Relaxed crystal structures

BeCN2 (Pmc21), relaxed in r2SCAN:
{"group": "Pmc2_1", "cell": {"a": 3.725, "b": 5.22, "c": 4.317}, "sites": [["C", "2a", 0, 0.1156, 0.01], ["Be", "2a", 0, 0.6239, 1.0245], ["N", "2a", 0, 0.1054, 0.3362], ["N", "2a", 0, 0.6576, 0.3839]]}

BeWN2 (P63/mmc), relaxed in r2SCAN:
{"group": "P6_3/mmc", "cell": {"a": 2.801, "c": 9.828}, "sites": [["Be", "2a", 0, 0, 0], ["W", "2d", "1/3", "2/3", 0.75], ["N", "4f", "1/3", "2/3", 0.1135]]}
